Relaxed surfaces of NbAlPd6 (P4/mmm)

Miller indices refer to the conventional cell with roughly a = 3.9 Å, c = 7.8 Å. A slab's termination, or an adsorbate's site, needn't be the most stable one. Unless it was free, the lattice is the bulk crystal's, which may come from another functional.

A (112) slab (4 Al, 4 Nb and 24 Pd atoms), relaxed in RPBE:
32
Lattice="5.6744 0 0 0 9.6372 0 0 0 21.6758" pbc="T T F"
Pd 1.418 0.714 7.385
Pd 4.257 0.714 7.385
Pd 0 3.121 7.365
Pd 1.43 5.592 7.351
Pd 4.244 5.592 7.351
Pd 0 7.933 7.36
Al 2.837 3.099 7.645
Nb 2.837 8.024 7.638
Nb 0 6.294 9.547
Al 0 1.52 9.594
Pd 2.837 1.431 9.657
Pd 1.411 3.912 9.703
Pd 4.264 3.912 9.703
Pd 2.837 6.29 9.665
Pd 1.401 8.696 9.751
Pd 4.273 8.696 9.751
Pd 1.436 2.226 11.924
Pd 4.238 2.226 11.924
Pd 0 4.631 12.01
Pd 1.426 7.009 11.973
Pd 4.248 7.009 11.973
Pd 0 9.491 12.019
Nb 2.837 4.628 12.129
Al 2.837 9.402 12.082
Nb 0 2.898 14.038
Al 0 7.823 14.031
Pd 1.419 0.57 14.291
Pd 4.255 0.57 14.291
Pd 2.837 2.988 14.316
Pd 1.407 5.33 14.325
Pd 4.268 5.33 14.325
Pd 2.837 7.8 14.31

A (112) slab with H added as an adsorbate (8 Al, 1 H, 8 Nb and 48 Pd atoms), relaxed in RPBE with the first 32 atoms held:
65
Lattice="5.6744 9.6372 0 -5.6744 9.6372 0 0 0 21.6758" pbc="T T F"
Pd 0 3.121 6.115
Pd -1.43 5.592 6.101
Pd 1.43 5.592 6.101
Pd 0 7.933 6.11
Pd -4.257 10.352 6.135
Pd -1.418 10.352 6.135
Pd 1.418 10.352 6.135
Pd 4.257 10.352 6.135
Pd 0 12.758 6.115
Pd -1.43 15.229 6.101
Pd 1.43 15.229 6.101
Pd 0 17.57 6.11
Nb -2.837 8.024 6.388
Nb 2.837 8.024 6.388
Al -2.837 12.736 6.395
Al 2.837 12.736 6.395
Al 0 1.52 8.344
Nb 0 6.294 8.297
Al 0 11.157 8.344
Nb 0 15.931 8.297
Pd -2.837 6.29 8.415
Pd 2.837 6.29 8.415
Pd -2.837 11.068 8.407
Pd 2.837 11.068 8.407
Pd -1.411 3.912 8.453
Pd 1.411 3.912 8.453
Pd -4.273 8.696 8.501
Pd -1.401 8.696 8.501
Pd 1.401 8.696 8.501
Pd 4.273 8.696 8.501
Pd -1.411 13.55 8.453
Pd 1.411 13.55 8.453
Pd -1.426 7.014 10.726
Pd 1.425 7.011 10.726
Pd -4.232 11.871 10.689
Pd -1.442 11.871 10.689
Pd 1.435 11.869 10.673
Pd 4.239 11.869 10.673
Pd -1.425 16.648 10.726
Pd 1.426 16.651 10.726
Pd 0.004 4.635 10.767
Al -2.837 9.405 10.834
Al 2.837 9.401 10.828
Pd -0.001 9.496 10.765
Nb -2.837 14.262 10.836
Pd -0.004 14.273 10.767
Pd 0.001 19.133 10.765
Nb 2.837 14.276 10.878
Nb -0.033 2.886 12.785
Al -0.003 7.831 12.785
Nb 0.033 12.523 12.785
Al 0.003 17.469 12.785
Pd -4.255 10.217 13.045
Pd -1.42 10.217 13.045
Pd 1.419 10.219 13.042
Pd 4.256 10.219 13.042
Pd -1.403 5.335 13.077
Pd 1.407 5.348 13.085
Pd -2.837 7.81 13.068
Pd 2.837 7.828 13.057
Pd -2.837 12.635 13.087
Pd 2.837 12.635 13.075
Pd -1.407 14.986 13.085
Pd 1.403 14.972 13.077
H -2.837 14.218 14.024

A (112) slab with H added as an adsorbate (8 Al, 1 H, 8 Nb and 48 Pd atoms), relaxed in RPBE with the first 32 atoms held:
65
Lattice="5.6744 9.6372 0 -5.6744 9.6372 0 0 0 21.6758" pbc="T T F"
Pd 0 3.121 6.115
Pd -1.43 5.592 6.101
Pd 1.43 5.592 6.101
Pd 0 7.933 6.11
Pd -4.257 10.352 6.135
Pd -1.418 10.352 6.135
Pd 1.418 10.352 6.135
Pd 4.257 10.352 6.135
Pd 0 12.758 6.115
Pd -1.43 15.229 6.101
Pd 1.43 15.229 6.101
Pd 0 17.57 6.11
Nb -2.837 8.024 6.388
Nb 2.837 8.024 6.388
Al -2.837 12.736 6.395
Al 2.837 12.736 6.395
Al 0 1.52 8.344
Nb 0 6.294 8.297
Al 0 11.157 8.344
Nb 0 15.931 8.297
Pd -2.837 6.29 8.415
Pd 2.837 6.29 8.415
Pd -2.837 11.068 8.407
Pd 2.837 11.068 8.407
Pd -1.411 3.912 8.453
Pd 1.411 3.912 8.453
Pd -4.273 8.696 8.501
Pd -1.401 8.696 8.501
Pd 1.401 8.696 8.501
Pd 4.273 8.696 8.501
Pd -1.411 13.55 8.453
Pd 1.411 13.55 8.453
Pd -1.436 7.02 10.731
Pd 1.418 7.019 10.715
Pd -4.226 11.884 10.703
Pd -1.436 11.875 10.684
Pd 1.436 11.869 10.664
Pd 4.24 11.873 10.677
Pd 1.415 16.65 10.72
Pd -1.433 16.65 10.734
Pd -0.009 4.641 10.763
Al -2.843 9.408 10.827
Al 2.833 9.412 10.82
Pd 0 9.501 10.762
Nb -2.851 14.272 10.849
Pd -0.007 14.271 10.763
Pd 0.002 19.141 10.761
Nb 2.831 14.278 10.871
Nb -0.041 2.904 12.794
Al -0.008 7.834 12.78
Nb 0.021 12.527 12.801
Al -0.004 17.477 12.783
Pd 1.378 5.372 13.048
Pd 2.822 7.831 13.05
Pd -4.271 10.218 13.047
Pd -1.43 10.197 13.03
Pd 1.405 10.218 13.045
Pd 4.245 10.222 13.037
Pd -1.424 5.331 13.077
Pd -2.862 7.811 13.066
Pd -2.859 12.631 13.063
Pd 2.815 12.631 13.068
Pd -1.416 15.026 13.072
Pd 1.406 14.975 13.067
H -1.564 13.491 14.021

A (112) slab with H added as an adsorbate (8 Al, 1 H, 8 Nb and 48 Pd atoms), relaxed in RPBE with the first 32 atoms held:
65
Lattice="5.6744 9.6372 0 -5.6744 9.6372 0 0 0 21.6758" pbc="T T F"
Pd 0 3.121 6.115
Pd -1.43 5.592 6.101
Pd 1.43 5.592 6.101
Pd 0 7.933 6.11
Pd -4.257 10.352 6.135
Pd -1.418 10.352 6.135
Pd 1.418 10.352 6.135
Pd 4.257 10.352 6.135
Pd 0 12.758 6.115
Pd -1.43 15.229 6.101
Pd 1.43 15.229 6.101
Pd 0 17.57 6.11
Nb -2.837 8.024 6.388
Nb 2.837 8.024 6.388
Al -2.837 12.736 6.395
Al 2.837 12.736 6.395
Al 0 1.52 8.344
Nb 0 6.294 8.297
Al 0 11.157 8.344
Nb 0 15.931 8.297
Pd -2.837 6.29 8.415
Pd 2.837 6.29 8.415
Pd -2.837 11.068 8.407
Pd 2.837 11.068 8.407
Pd -1.411 3.912 8.453
Pd 1.411 3.912 8.453
Pd -4.273 8.696 8.501
Pd -1.401 8.696 8.501
Pd 1.401 8.696 8.501
Pd 4.273 8.696 8.501
Pd -1.411 13.55 8.453
Pd 1.411 13.55 8.453
Pd -1.433 7.017 10.737
Pd 1.425 7.009 10.726
Pd -4.244 11.859 10.671
Pd -1.43 11.859 10.671
Pd 1.437 11.867 10.671
Pd 4.238 11.867 10.671
Pd -1.425 16.647 10.726
Pd 1.433 16.654 10.737
Pd 0.002 4.632 10.76
Al 2.837 9.402 10.828
Pd -0.002 9.492 10.765
Pd -0.002 14.269 10.76
Pd 0.002 19.129 10.765
Al -2.837 9.403 10.856
Nb -2.837 14.262 10.878
Nb 2.837 14.273 10.881
Nb 0.005 2.891 12.793
Al -0.013 7.823 12.788
Nb -0.005 12.528 12.793
Al 0.013 17.46 12.788
Pd 1.421 10.205 13.025
Pd 4.253 10.205 13.025
Pd -2.837 12.615 13.046
Pd -1.407 5.325 13.067
Pd 1.407 5.322 13.077
Pd 2.837 7.796 13.061
Pd -4.255 10.181 13.063
Pd -1.419 10.181 13.063
Pd 2.837 12.62 13.058
Pd -1.407 14.959 13.077
Pd 1.407 14.962 13.067
Pd -2.837 7.787 13.165
H -2.837 9.446 14.035

A (112) slab with S added as an adsorbate (8 Al, 8 Nb, 48 Pd and 1 S atoms), relaxed in RPBE with the first 32 atoms held:
65
Lattice="5.6744 9.6372 0 -5.6744 9.6372 0 0 0 21.6758" pbc="T T F"
Pd 0 3.121 6.115
Pd -1.43 5.592 6.101
Pd 1.43 5.592 6.101
Pd 0 7.933 6.11
Pd -4.257 10.352 6.135
Pd -1.418 10.352 6.135
Pd 1.418 10.352 6.135
Pd 4.257 10.352 6.135
Pd 0 12.758 6.115
Pd -1.43 15.229 6.101
Pd 1.43 15.229 6.101
Pd 0 17.57 6.11
Nb -2.837 8.024 6.388
Nb 2.837 8.024 6.388
Al -2.837 12.736 6.395
Al 2.837 12.736 6.395
Al 0 1.52 8.344
Nb 0 6.294 8.297
Al 0 11.157 8.344
Nb 0 15.931 8.297
Pd -2.837 6.29 8.415
Pd 2.837 6.29 8.415
Pd -2.837 11.068 8.407
Pd 2.837 11.068 8.407
Pd -1.411 3.912 8.453
Pd 1.411 3.912 8.453
Pd -4.273 8.696 8.501
Pd -1.401 8.696 8.501
Pd 1.401 8.696 8.501
Pd 4.273 8.696 8.501
Pd -1.411 13.55 8.453
Pd 1.411 13.55 8.453
Pd 4.232 11.848 10.633
Pd -1.402 7 10.71
Pd 1.45 7.012 10.744
Pd -4.241 11.881 10.7
Pd -1.449 11.875 10.705
Pd 1.434 11.863 10.672
Pd -1.4 16.647 10.696
Pd 1.447 16.65 10.724
Pd 0.017 4.619 10.767
Al -2.836 9.417 10.831
Al 2.861 9.417 10.811
Pd -0.006 9.497 10.759
Nb -2.814 14.269 10.834
Pd 0.019 14.268 10.76
Pd 0.004 19.137 10.769
Nb 2.87 14.259 10.873
Al 0.017 7.83 12.775
Nb 0.049 12.53 12.786
Al 0.033 17.474 12.773
Nb 0.006 2.911 12.916
Pd -2.795 7.792 13.05
Pd 2.923 7.85 13.026
Pd -4.218 10.164 13.017
Pd 1.453 10.206 13.023
Pd -1.349 15.03 13.037
Pd -1.393 5.345 13.066
Pd 1.432 5.435 13.09
Pd -1.366 10.191 13.059
Pd 4.296 10.244 13.056
Pd -2.747 12.625 13.073
Pd 2.869 12.624 13.057
Pd 1.438 14.961 13.074
S 1.289 3.661 14.743

A (112) slab with S added as an adsorbate (8 Al, 8 Nb, 48 Pd and 1 S atoms), relaxed in RPBE with the first 32 atoms held:
65
Lattice="5.6744 9.6372 0 -5.6744 9.6372 0 0 0 21.6758" pbc="T T F"
Pd 0 3.121 6.115
Pd -1.43 5.592 6.101
Pd 1.43 5.592 6.101
Pd 0 7.933 6.11
Pd -4.257 10.352 6.135
Pd -1.418 10.352 6.135
Pd 1.418 10.352 6.135
Pd 4.257 10.352 6.135
Pd 0 12.758 6.115
Pd -1.43 15.229 6.101
Pd 1.43 15.229 6.101
Pd 0 17.57 6.11
Nb -2.837 8.024 6.388
Nb 2.837 8.024 6.388
Al -2.837 12.736 6.395
Al 2.837 12.736 6.395
Al 0 1.52 8.344
Nb 0 6.294 8.297
Al 0 11.157 8.344
Nb 0 15.931 8.297
Pd -2.837 6.29 8.415
Pd 2.837 6.29 8.415
Pd -2.837 11.068 8.407
Pd 2.837 11.068 8.407
Pd -1.411 3.912 8.453
Pd 1.411 3.912 8.453
Pd -4.273 8.696 8.501
Pd -1.401 8.696 8.501
Pd 1.401 8.696 8.501
Pd 4.273 8.696 8.501
Pd -1.411 13.55 8.453
Pd 1.411 13.55 8.453
Pd 4.257 11.822 10.645
Pd 0.002 4.635 10.749
Pd -1.421 7.012 10.712
Pd 1.432 7.012 10.719
Pd -4.25 11.882 10.704
Pd -1.443 11.864 10.685
Pd 1.434 11.866 10.679
Pd 1.432 16.616 10.701
Pd -1.422 16.668 10.721
Al 2.846 9.414 10.816
Pd -0.001 9.494 10.768
Nb -2.826 14.258 10.848
Pd -0.005 14.267 10.759
Pd 0.079 19.11 10.784
Al -2.849 9.426 10.857
Nb 2.865 14.239 10.859
Al 0.008 7.819 12.781
Nb -0.001 12.524 12.79
Al 0.038 17.449 12.775
Nb -0.063 2.967 12.911
Pd 1.416 5.362 13.049
Pd -2.866 7.776 13.024
Pd 1.421 10.225 13.039
Pd 4.229 10.158 12.98
Pd -1.378 15.03 13.049
Pd -1.413 5.357 13.07
Pd 2.802 7.802 13.053
Pd -1.383 10.142 13.061
Pd -4.264 10.16 13.126
Pd -2.712 12.607 13.092
Pd 2.88 12.616 13.054
Pd 1.415 14.931 13.07
S 1.238 2.394 14.746
